Relaxed structures from a DFT study of these cases:
- an O vacancy with added H near the interface of amorphous HfO2 on amorphous Al2O3
- an O vacancy near the interface of amorphous HfO2 on amorphous Al2O3

They can include metastable forms and reference structures, such as a clean host or a free molecule. Learned potentials proposed many of the starting structures, and made any amorphous part.

A periodic cell (Al52HHf40O157, charge +3), relaxed in r2SCAN:
250
Lattice="11 0 0 0 11 0 0 0 23.3476" pbc="T T T"
Al 3.318 7.15 0.03
O 0.767 4.501 0.154
Hf 0.069 6.539 0.229
Hf 4.704 2.285 0.436
Hf 1.199 9.474 0.358
O 9.682 3.073 0.524
O 3.775 5.443 0.54
O 2.433 0.143 0.574
O 7.127 7.254 0.628
Hf 8.186 1.827 0.821
Hf 4.529 9.989 0.989
Hf 8.101 8.929 1.104
O 1.763 7.575 1.181
O 10.096 8.229 1.156
O 4.429 7.819 1.347
O 8.606 10.964 1.494
O 7.498 4.973 1.585
O 0.985 1.913 1.683
Hf 5.391 5.817 1.828
O 6.332 9.809 1.808
O 4.436 1.147 2.019
O 5.09 3.753 1.959
O 10.22 5.662 2.04
Hf 0.074 3.746 2.13
O 0.946 9.777 2.399
O 7.099 1.758 2.653
O 3.499 9.929 2.713
Hf 2.346 0.687 2.752
O 1.68 4.366 2.996
Hf 2.934 7.991 3.068
Hf 10.716 8.201 3.146
O 8.452 8.991 3.182
Hf 8.441 5.246 3.328
O 3.961 6.269 3.353
Hf 7.382 10.86 3.364
O 9.544 3.468 3.53
O 6.619 6.447 3.505
Hf 5.283 2.606 3.642
O 1.258 7.055 3.69
O 3.461 1.813 4.123
O 9.435 6.925 4.219
O 7.062 3.957 4.342
O 1.233 0.829 4.43
O 8.957 0.513 4.493
Hf 2.544 5.178 4.535
O 4.463 4.212 4.585
Hf 7.473 7.912 4.738
O 6.384 9.721 4.771
Hf 8.381 2.474 5.01
O 3.194 8.417 5.007
O 10.803 9.075 4.97
O 6.431 1.534 5.14
Hf 10.75 0.04 5.452
O 1.851 3.522 5.522
Hf 5.71 5.533 5.584
O 7.751 6.007 5.753
O 5.737 7.539 5.858
O 4.121 0.215 6.045
Hf 2.583 1.62 6.042
Hf 4.621 9.248 6.019
O 1.339 6.07 6.06
O 10.277 2.042 6.162
O 10.05 5.107 6.164
Hf 10.468 7.186 6.156
O 8.601 8.536 6.269
O 3.847 5.67 6.638
O 1.398 0.01 6.818
O 4.277 2.78 6.839
O 8.119 3.156 6.879
Hf 0.65 4.15 6.991
Hf 5.624 1.206 7.121
O 0.847 8.188 7.379
O 9.888 10.601 7.413
O 7.703 0.794 7.481
O 6.29 5.012 7.498
Hf 8.372 5.081 7.471
Hf 2.545 6.945 7.648
Hf 7.899 9.809 7.582
O 5.85 10.1 7.673
O 1.606 2.449 7.815
O 3.667 8.695 7.85
Hf 9.405 1.754 8.026
O 9.512 6.839 7.972
O 10.062 3.815 8.405
Hf 4.725 4.114 8.395
O 1.48 5.34 8.421
Hf 0.675 9.966 8.355
O 3.841 0.808 8.63
O 5.887 2.408 8.757
O 4.031 6.008 9.291
O 0.001 0.835 9.356
O 8.375 9.248 9.385
Hf 4.287 9.952 9.406
Hf 2.195 1.691 9.611
O 3.207 3.551 9.671
O 8.181 5.403 9.694
O 2.131 10.361 9.77
O 8.845 2.181 9.949
O 2.06 7.339 9.933
Hf 9.48 7.43 9.907
O 5.804 8.494 10
O 10.974 8.737 9.966
Hf 2.177 5.26 10.308
O 5.86 0.025 10.393
Hf 9.719 3.986 10.401
O 0.847 3.727 10.517
O 5.679 4.11 10.468
Hf 5.549 2.018 10.755
Hf 4.61 7.127 10.879
Al 7.004 5.029 11.035
O 10.507 5.982 10.963
Hf 7.22 9.646 11.078
O 3.696 1.544 11.22
O 3.641 8.907 11.196
Hf 10.188 0.841 11.281
Hf 1.53 8.926 11.395
O 1.258 1.441 11.607
O 8.452 7.918 11.564
O 8.262 0.269 11.755
H 8.182 4.182 11.789
O 6.316 6.452 11.839
O 10.14 2.776 12.038
O 3.232 6.017 11.986
O 10.967 10.128 12.108
Al 0.888 3.158 12.224
O 6.458 2.092 12.576
Al 2.75 1.211 12.714
Al 10.759 6.21 12.726
O 1.087 7.434 12.816
Al 7.486 7.283 12.976
O 6.761 9.06 12.98
O 0.723 4.767 13.057
O 2.123 10.45 13.187
Al 8.103 1.378 13.262
O 2.253 2.89 13.365
O 9.046 6.097 13.404
O 4.243 0.645 13.627
O 9.841 0.811 13.62
Al 2.741 6.637 13.616
O 6.649 4.633 13.856
Al 0.326 10.703 13.866
O 3.537 8.219 13.985
Al 5.614 1.606 14.096
O 8.645 2.861 14.216
Al 8.326 4.586 14.191
Al 3.574 10.033 14.254
O 4.4 5.915 14.445
O 7.01 0.527 14.457
Al 6.819 9.772 14.622
Al 1.548 4.088 14.672
O 6.8 7.276 14.73
O 0.852 1.214 14.896
Al 10.218 2.143 14.903
Al 4.91 7.576 15.016
Al 5.42 4.634 15.061
O 1.99 5.839 15.065
O 10.793 9.669 15.194
O 5.215 2.839 15.322
O 10.828 3.851 15.324
O 5.186 9.506 15.285
O 8.194 9.225 15.599
O 3.046 10.797 15.77
O 8.447 5.228 15.881
Al 8.186 7.392 15.95
Al 2.191 1.344 16.037
O 2.399 3.198 15.993
O 9.972 7.116 16.159
O 9.596 1.238 16.287
Al 9.312 10.437 16.344
Al 10.257 5.215 16.457
Al 0.064 8.487 16.483
O 4.315 7.363 16.677
Al 2.298 6.287 16.805
O 5.837 4.893 16.863
Al 4.349 10.321 16.987
Al 5.495 2.45 17.099
O 1.632 7.949 17.133
O 5.257 0.78 17.246
O 7.244 2.864 17.336
Al 7.597 4.661 17.347
O 0.736 5.545 17.352
O 7.351 7.206 17.517
Al 8.49 1.656 17.566
O 10.342 9.714 17.62
O 8.003 10.978 17.611
O 2.494 1.552 17.749
Al 2.556 3.403 17.782
Al 5.604 7.656 17.838
O 3.193 5.199 17.893
O 9.629 4.395 17.974
O 5.544 9.38 18.032
O 2.982 10.081 18.205
O 4.407 3.182 18.397
Al 4.895 4.997 18.444
Al 2.127 8.666 18.686
Al 6.913 10.237 18.738
O 1.185 3.562 18.942
Al 0.172 5.073 19.046
O 9.127 2.057 19.129
O 7.654 5.131 19.071
O 5.33 6.589 19.182
Al 10.7 10.39 19.229
Al 2.696 0.515 19.26
Al 8.03 6.992 19.295
O 0.864 0.653 19.536
O 9.755 6.867 19.507
O 7.686 8.859 19.543
Al 8.855 3.833 19.606
O 0.687 9.001 19.665
O 3.081 7.932 19.942
O 1.145 6.273 19.963
O 6.721 0.441 20.097
Al 1.002 2.324 20.204
O 2.763 2.012 20.278
O 5.397 4.437 20.255
Al 4.009 3.217 20.382
O 9.469 10.793 20.399
Al 8.284 1.285 20.549
Al 0.027 7.57 20.459
O 3.782 10.66 20.548
O 10.308 4.221 20.556
Al 2.714 6.319 20.784
O 7.879 3.058 20.894
Al 5.73 6.09 20.999
O 7.282 6.969 21.019
O 3.022 4.54 21.121
Al 3.988 8.895 21.156
Al 5.302 0.316 21.261
Al 7.263 8.711 21.252
O 5.091 2.249 21.422
O 5.676 9.384 21.536
Al 6.41 3.49 21.662
O 4.336 6.975 21.727
O 0.49 2.4 21.917
Al 9.566 10.627 22.148
O 0.095 8.091 22.171
O 8.491 1.005 22.326
Al 10.39 3.858 22.359
O 6.386 5.098 22.434
O 1.955 6.338 22.43
O 8.419 9.302 22.454
O 9.458 5.533 22.727
O 3.125 8.963 22.795
Al 2.526 4.556 22.902
O 0.102 10.95 22.91
O 5.171 0.393 23.04
O 2.834 2.788 23.233
Al 1.354 1.53 23.29
O 6.638 2.719 23.318
Al 7.79 5.734 23.323

A periodic cell (Al52HHf40O157, net moment 1 μB), relaxed in r2SCAN:
250
Lattice="11 0 0 0 11 0 0 0 23.3476" pbc="T T T"
Al 3.318 7.17 0.022
O 0.769 4.524 0.153
Hf 0.058 6.562 0.252
Hf 1.203 9.511 0.346
Hf 4.708 2.304 0.449
O 2.429 0.176 0.534
O 9.685 3.082 0.514
O 3.767 5.462 0.531
O 7.129 7.269 0.619
Hf 8.182 1.848 0.818
Hf 4.526 10 0.976
Hf 8.076 8.95 1.103
O 1.756 7.613 1.165
O 10.062 8.235 1.159
O 4.434 7.836 1.328
O 8.607 10.987 1.478
O 7.486 4.98 1.585
O 1.004 1.95 1.68
O 6.322 9.835 1.808
Hf 5.363 5.828 1.86
O 4.416 1.155 2.011
O 5.072 3.766 1.96
O 10.198 5.649 2.016
Hf 0.085 3.778 2.158
O 0.887 9.863 2.354
O 7.065 1.77 2.619
O 3.442 9.942 2.653
Hf 2.354 0.731 2.759
O 1.656 4.423 3.046
Hf 2.9 8.005 3.071
Hf 10.666 8.338 3.158
O 8.443 9.036 3.18
Hf 8.437 5.265 3.329
O 3.91 6.288 3.324
Hf 7.382 10.899 3.385
O 9.55 3.483 3.531
O 6.61 6.467 3.492
Hf 5.292 2.64 3.67
O 1.184 7.183 3.697
O 3.481 1.836 4.135
O 9.418 6.958 4.191
O 7.094 3.975 4.343
O 1.253 0.867 4.435
O 8.963 0.561 4.49
O 4.513 4.237 4.614
Hf 2.603 5.17 4.613
Hf 7.456 7.929 4.746
O 6.356 9.751 4.738
O 3.207 8.533 4.957
O 10.771 9.16 4.982
O 6.448 1.56 5.147
Hf 8.389 2.515 5.057
Hf 10.766 0.112 5.484
O 1.895 3.522 5.56
Hf 5.712 5.55 5.666
O 7.736 6.053 5.785
O 5.741 7.581 5.863
O 1.317 6.059 6.047
Hf 4.629 9.285 6.031
O 4.168 0.266 6.08
Hf 2.622 1.639 6.097
O 10.036 5.094 6.139
Hf 10.511 7.181 6.1
O 10.283 2.095 6.172
O 8.581 8.606 6.229
O 3.804 5.852 6.483
O 1.417 0.026 6.817
O 8.09 3.183 6.91
O 4.322 2.818 6.987
Hf 0.624 4.132 7.008
Hf 5.64 1.243 7.191
O 0.897 8.206 7.329
O 9.9 10.631 7.411
O 7.719 0.828 7.492
Hf 8.407 5.109 7.518
O 6.262 5.013 7.554
Hf 7.918 9.841 7.583
Hf 2.545 6.952 7.676
O 5.874 10.12 7.689
O 1.594 2.434 7.821
O 3.683 8.706 7.843
O 9.565 6.918 7.872
Hf 9.421 1.798 8.079
O 10.061 3.807 8.414
O 1.476 5.334 8.404
Hf 0.658 9.951 8.361
Hf 4.816 4.042 8.611
O 3.861 0.804 8.674
O 5.979 2.381 8.916
O 4.068 5.924 9.267
O 0.008 0.834 9.358
O 8.383 9.243 9.372
Hf 4.264 9.938 9.427
Hf 2.174 1.689 9.623
O 8.367 5.48 9.608
O 3.135 3.544 9.695
O 2.122 10.349 9.754
O 2.2 7.336 9.921
Hf 9.457 7.344 9.86
O 10.972 8.736 9.915
O 8.857 2.143 9.983
O 5.785 8.453 10.016
Hf 2.078 5.259 10.318
O 5.849 10.944 10.425
O 0.765 3.704 10.539
Hf 9.573 4.041 10.516
O 5.533 3.991 10.781
Hf 4.519 7.121 10.842
Hf 5.564 1.892 10.851
O 10.708 6.078 10.862
Hf 7.237 9.586 11.063
O 3.685 1.492 11.24
O 3.628 8.945 11.237
Hf 10.169 0.82 11.273
Hf 1.502 8.881 11.354
O 8.406 7.858 11.508
O 1.247 1.412 11.604
O 8.228 0.254 11.776
H 8.036 4.197 11.812
Al 6.481 4.712 12.022
O 3.212 5.962 11.991
O 6.168 6.457 11.985
O 10.111 2.673 12.134
O 10.953 10.099 12.114
Al 0.846 3.133 12.226
Al 2.724 1.179 12.723
O 6.455 2.098 12.672
Al 10.731 6.154 12.662
O 1.075 7.412 12.809
O 0.779 4.768 13.049
Al 7.473 7.301 12.965
O 6.808 9.059 12.995
O 2.109 10.434 13.213
Al 8.112 1.319 13.311
O 2.23 2.851 13.369
O 9.034 6.22 13.469
O 4.243 0.618 13.635
Al 2.687 6.605 13.595
O 9.793 0.709 13.707
O 6.685 4.597 13.802
Al 0.313 10.655 13.866
O 3.508 8.173 14.003
Al 8.447 4.554 14.126
Al 5.61 1.543 14.166
O 8.614 2.802 14.289
Al 3.559 9.996 14.253
O 4.412 5.845 14.45
O 7 0.471 14.501
Al 6.814 9.711 14.649
Al 1.551 4.079 14.656
O 6.761 7.273 14.749
O 0.846 1.185 14.893
Al 10.216 2.103 14.903
Al 4.879 7.512 15.007
Al 5.454 4.624 15.092
O 1.976 5.828 15.076
O 10.807 9.631 15.219
O 10.815 3.84 15.291
O 5.164 9.475 15.286
O 5.257 2.827 15.35
O 8.203 9.194 15.623
O 8.431 5.201 15.84
O 3.052 10.794 15.768
Al 8.188 7.347 15.921
Al 2.18 1.331 16.036
O 2.391 3.185 15.985
O 9.965 7.082 16.199
O 9.648 1.224 16.332
Al 9.327 10.42 16.346
Al 10.267 5.194 16.447
Al 0.056 8.45 16.505
O 4.293 7.327 16.68
Al 2.307 6.266 16.804
O 5.872 4.89 16.868
Al 4.341 10.31 16.983
Al 5.517 2.411 17.129
O 1.627 7.925 17.148
O 5.298 0.739 17.26
O 7.258 2.851 17.368
Al 7.643 4.656 17.361
O 0.744 5.513 17.352
O 7.351 7.187 17.502
Al 8.52 1.653 17.58
O 10.344 9.693 17.637
O 8.019 10.978 17.614
O 2.491 1.543 17.743
Al 2.548 3.382 17.774
Al 5.599 7.631 17.814
O 9.609 4.382 17.947
O 3.201 5.17 17.899
O 5.529 9.352 18.02
O 2.97 10.073 18.198
O 4.424 3.162 18.396
Al 4.911 4.98 18.443
Al 2.123 8.662 18.683
Al 6.882 10.252 18.705
O 1.18 3.541 18.945
Al 0.181 5.047 19.03
O 9.148 2.059 19.145
O 7.636 5.136 19.085
Al 2.695 0.51 19.248
O 5.323 6.584 19.172
Al 10.698 10.379 19.239
Al 8.014 6.989 19.282
O 9.735 6.9 19.509
O 7.658 8.873 19.522
O 0.865 0.636 19.556
Al 8.842 3.849 19.602
O 0.691 8.995 19.678
O 3.075 7.929 19.939
O 1.131 6.265 19.959
O 6.712 0.445 20.087
Al 1.012 2.309 20.202
O 2.766 2 20.282
O 5.369 4.441 20.261
Al 3.992 3.219 20.388
O 9.459 10.787 20.401
Al 8.277 1.287 20.541
Al 0.016 7.564 20.463
O 3.794 10.656 20.536
O 10.291 4.242 20.552
Al 2.705 6.321 20.779
O 7.857 3.055 20.873
Al 5.731 6.098 20.983
O 7.271 6.991 21.008
O 2.999 4.543 21.121
Al 3.991 8.902 21.143
Al 7.258 8.729 21.232
Al 5.295 0.325 21.259
O 5.085 2.255 21.418
O 5.674 9.391 21.547
Al 6.399 3.499 21.65
O 4.336 6.979 21.717
O 0.496 2.424 21.913
Al 9.551 10.637 22.15
O 0.076 8.1 22.172
O 8.482 1.02 22.317
Al 10.392 3.883 22.361
O 6.399 5.109 22.411
O 1.951 6.361 22.424
O 8.4 9.318 22.45
O 9.452 5.55 22.724
O 3.127 8.979 22.778
Al 2.521 4.578 22.901
O 0.088 10.967 22.897
O 5.182 0.411 23.038
O 2.843 2.815 23.232
Al 1.363 1.567 23.288
O 6.637 2.738 23.305
Al 7.784 5.742 23.331

A periodic cell (Al52HHf40O157, net moment 1 μB), relaxed in r2SCAN:
250
Lattice="11 0 0 0 11 0 0 0 23.3476" pbc="T T T"
Al 7.782 5.742 0.001
Al 3.31 7.175 0.027
O 0.764 4.525 0.151
Hf 0.049 6.56 0.264
Hf 1.2 9.514 0.335
Hf 4.706 2.304 0.443
O 2.428 0.177 0.524
O 9.682 3.08 0.512
O 3.762 5.466 0.527
O 7.11 7.266 0.632
Hf 8.176 1.844 0.818
Hf 4.515 10.006 0.984
Hf 8.059 8.956 1.11
O 1.744 7.619 1.171
O 10.032 8.216 1.16
O 4.424 7.839 1.332
O 8.598 10.981 1.468
O 7.482 4.976 1.598
O 1.001 1.946 1.673
O 6.305 9.835 1.83
O 5.065 3.761 1.949
Hf 5.363 5.826 1.851
O 4.402 1.145 2
O 10.188 5.627 2.014
Hf 0.071 3.766 2.157
O 0.86 9.881 2.336
O 7.041 1.756 2.587
O 3.418 9.934 2.655
Hf 2.344 0.727 2.754
O 1.649 4.423 3.031
Hf 2.89 7.993 3.078
Hf 10.652 8.364 3.149
O 8.433 9.04 3.182
O 3.901 6.276 3.316
Hf 8.434 5.242 3.351
Hf 7.36 10.905 3.405
O 9.539 3.451 3.526
O 6.59 6.448 3.498
Hf 5.292 2.623 3.652
O 1.16 7.2 3.703
O 3.483 1.818 4.127
O 9.416 6.951 4.163
O 7.082 3.939 4.345
O 1.255 0.849 4.438
O 8.976 0.549 4.465
O 4.505 4.219 4.598
Hf 2.61 5.138 4.6
Hf 7.462 7.914 4.732
O 6.378 9.732 4.778
O 3.212 8.502 4.966
O 10.755 9.154 4.981
O 6.451 1.505 5.085
Hf 8.39 2.483 5.07
Hf 10.767 0.102 5.487
O 1.898 3.483 5.53
Hf 5.706 5.535 5.635
O 7.749 6.012 5.727
O 5.762 7.559 5.873
O 1.316 6.019 6.033
O 4.173 0.224 6.055
Hf 2.635 1.605 6.09
O 10.04 5.011 6.064
Hf 10.532 7.141 6.054
Hf 4.63 9.242 6.055
O 10.269 2.046 6.203
O 8.599 8.53 6.233
O 3.804 5.842 6.466
O 1.412 0 6.82
O 8.078 3.147 6.92
O 4.352 2.788 6.962
Hf 0.633 4.084 6.977
Hf 5.636 1.193 7.171
O 0.91 8.194 7.294
O 7.702 0.783 7.367
Hf 8.415 5.074 7.448
O 9.888 10.57 7.42
O 6.271 5 7.513
Hf 7.909 9.784 7.551
Hf 2.524 6.927 7.657
O 5.861 10.086 7.704
O 1.643 2.42 7.796
O 9.671 6.801 7.838
O 3.688 8.66 7.864
Hf 9.37 1.696 8.104
Hf 0.639 9.92 8.349
O 10.092 3.743 8.392
O 1.513 5.273 8.379
O 3.848 0.746 8.643
Hf 4.868 4.007 8.595
O 5.978 2.324 8.903
O 8.213 8.874 9.227
O 0.042 0.883 9.327
O 4.109 5.891 9.299
Hf 4.283 9.9 9.441
O 8.366 5.422 9.524
Hf 2.185 1.644 9.595
O 3.194 3.491 9.669
Hf 9.415 7.271 9.824
O 2.099 10.309 9.755
O 8.743 2.22 9.949
O 2.127 7.267 9.895
O 10.93 8.677 9.891
O 5.786 8.454 10.068
Hf 2.191 5.209 10.279
Hf 9.644 4.001 10.373
O 5.883 10.925 10.406
O 0.81 3.733 10.517
O 5.609 3.971 10.755
Hf 5.605 1.864 10.852
Hf 4.586 7.099 10.864
O 10.51 5.954 10.985
Hf 7.366 9.638 11.002
Hf 10.113 0.768 11.23
O 3.711 1.46 11.216
O 3.593 8.884 11.218
Hf 1.481 8.845 11.307
O 8.464 7.874 11.535
O 1.24 1.42 11.583
H 8.112 4.326 11.826
O 8.161 0.341 11.864
O 10.073 2.74 12.018
O 3.218 5.945 12.001
O 6.201 6.426 12
Al 6.512 4.666 12.052
O 10.944 10.09 12.1
Al 0.824 3.122 12.198
Al 2.726 1.196 12.694
O 6.446 2.203 12.696
Al 10.756 6.191 12.721
O 1.091 7.405 12.809
Al 7.482 7.328 12.941
O 6.853 9.093 12.961
O 0.663 4.722 13.084
O 2.111 10.471 13.219
Al 8.126 1.397 13.33
O 2.221 2.872 13.343
O 9.059 6.11 13.448
O 4.254 0.652 13.623
Al 2.738 6.621 13.604
O 9.834 0.788 13.675
O 6.662 4.606 13.847
Al 0.323 10.692 13.845
O 3.526 8.205 13.998
Al 5.605 1.593 14.167
Al 8.394 4.588 14.214
Al 3.571 10.03 14.242
O 8.659 2.864 14.285
O 7.007 0.54 14.514
O 4.417 5.892 14.457
Al 1.53 4.081 14.649
Al 6.835 9.772 14.601
O 6.804 7.285 14.729
O 0.856 1.208 14.918
Al 10.241 2.131 14.928
Al 4.909 7.564 15.004
Al 5.422 4.649 15.122
O 1.971 5.833 15.055
O 10.799 9.666 15.199
O 5.196 9.502 15.26
O 5.237 2.85 15.377
O 10.824 3.848 15.357
O 8.196 9.238 15.616
O 3.082 10.819 15.766
O 8.427 5.228 15.889
Al 8.181 7.405 15.944
Al 2.202 1.351 16.034
O 2.405 3.206 15.975
O 9.961 7.116 16.173
O 9.626 1.247 16.326
Al 9.323 10.447 16.351
Al 10.261 5.216 16.472
Al 0.061 8.484 16.482
O 4.315 7.367 16.671
Al 2.289 6.282 16.789
O 5.865 4.921 16.885
Al 4.35 10.328 16.991
Al 5.511 2.425 17.148
O 1.631 7.95 17.126
O 5.309 0.753 17.294
O 7.253 2.876 17.38
Al 7.627 4.682 17.392
O 0.735 5.554 17.362
O 7.351 7.215 17.516
Al 8.513 1.674 17.589
O 10.35 9.713 17.626
O 8.025 10.996 17.63
O 2.502 1.563 17.741
Al 2.55 3.401 17.768
Al 5.599 7.652 17.827
O 3.197 5.194 17.877
O 9.614 4.409 17.975
O 5.529 9.371 18.027
O 2.967 10.089 18.194
O 4.415 3.187 18.402
Al 4.896 5.003 18.453
Al 2.121 8.675 18.675
Al 6.878 10.274 18.712
O 1.183 3.56 18.939
Al 0.182 5.062 19.04
O 7.635 5.159 19.108
Al 2.693 0.525 19.247
O 9.15 2.078 19.151
O 5.315 6.601 19.179
Al 10.697 10.393 19.237
Al 8.013 7.012 19.3
O 0.861 0.654 19.541
O 9.732 6.926 19.522
O 7.653 8.892 19.528
Al 8.846 3.868 19.617
O 0.69 9.009 19.672
O 3.071 7.941 19.935
O 1.129 6.283 19.964
O 6.71 0.462 20.093
Al 1.007 2.325 20.197
O 2.76 2.012 20.281
O 5.364 4.455 20.266
Al 3.985 3.231 20.394
O 9.459 10.796 20.4
Al 8.278 1.299 20.545
Al 0.017 7.584 20.471
O 3.787 10.668 20.535
O 10.299 4.254 20.561
Al 2.7 6.335 20.787
O 7.857 3.068 20.877
Al 5.727 6.109 20.993
O 7.262 7.008 21.014
O 2.99 4.554 21.118
Al 3.983 8.913 21.143
Al 7.25 8.744 21.237
Al 5.29 0.333 21.261
O 5.08 2.264 21.419
O 5.665 9.401 21.541
Al 6.397 3.508 21.655
O 4.327 6.987 21.717
O 0.493 2.428 21.908
O 0.079 8.115 22.18
Al 9.545 10.64 22.152
O 8.479 1.024 22.314
Al 10.391 3.885 22.366
O 6.398 5.118 22.418
O 1.943 6.368 22.429
O 8.392 9.323 22.454
O 9.445 5.555 22.727
O 3.122 8.982 22.777
Al 2.514 4.582 22.901
O 0.086 10.974 22.889
O 5.184 0.409 23.039
O 2.84 2.817 23.224
Al 1.361 1.567 23.281
O 6.634 2.741 23.3
